Relaxed point defects in Cu2YScTe4 (I-4)

Each is one defect in a periodic cell, named by the atoms that it adds and removes. Nearby atoms may have rearranged, and its site needn't be the most stable one. Unless it was free, the lattice is the bulk crystal's, which may come from another functional.

One Cu vacancy (Cu15Sc8Te32Y8), relaxed in r2SCAN+rVV10:
63
Lattice="-12.631 0 0 0 -12.631 0 18.9466 18.9466 12.5321" pbc="T T T"
Y -9.502 -9.522 0.042
Y -3.13 -9.425 0.042
Cu -0.067 -6.316 0.016
Y -9.476 -3.155 0.01
Y -3.155 -3.16 0.01
Cu -12.565 0.001 0.016
Te -7.667 -7.823 1.618
Te -4.979 -4.808 1.631
Te 1.335 -4.81 1.629
Te -7.652 -1.507 1.631
Te -1.335 -1.505 1.629
Te -4.964 1.508 1.618
Te -1.351 -7.811 1.685
Te 1.351 1.496 1.685
Sc -3.155 -6.32 3.123
Sc 3.153 -6.319 3.143
Cu -6.316 -3.158 3.133
Cu 0 -3.158 3.146
Sc -3.153 0.003 3.143
Sc 3.155 0.005 3.123
Cu -6.316 3.158 3.12
Te -1.65 -4.509 4.648
Te 4.665 -4.494 4.635
Te -4.665 -1.822 4.635
Te 1.65 -1.806 4.648
Te -1.662 1.807 4.581
Te 4.663 1.823 4.637
Te -4.663 4.493 4.637
Te 1.662 4.509 4.581
Y -0.048 0.028 6.224
Cu -3.157 3.091 6.25
Cu 3.157 3.224 6.25
Y 0.048 6.287 6.224
Y 6.318 0.002 6.256
Y 6.313 6.313 6.256
Cu 3.155 9.471 6.276
Cu 9.476 9.476 6.276
Te 8.12 1.633 7.922
Te 1.8 1.669 7.86
Te 10.831 4.646 7.86
Te 4.511 4.682 7.922
Te 1.813 7.962 7.909
Te 8.125 7.96 7.902
Te 4.506 10.986 7.902
Te 10.818 10.985 7.909
Sc 6.316 3.158 9.399
Sc 12.631 3.158 9.39
Cu 3.176 6.341 9.427
Cu 9.499 6.297 9.371
Sc 6.316 9.473 9.408
Sc 12.631 9.473 9.399
Cu 3.132 12.65 9.371
Cu 9.455 12.605 9.427
Te 7.84 4.962 10.876
Te 14.144 4.967 10.896
Te 4.827 7.673 10.938
Te 11.12 7.661 10.889
Te 7.804 11.274 10.938
Te 14.142 11.286 10.889
Te 4.791 13.984 10.876
Te 11.118 13.979 10.896
Cu 12.629 6.318 12.522
Cu 12.633 12.629 12.522
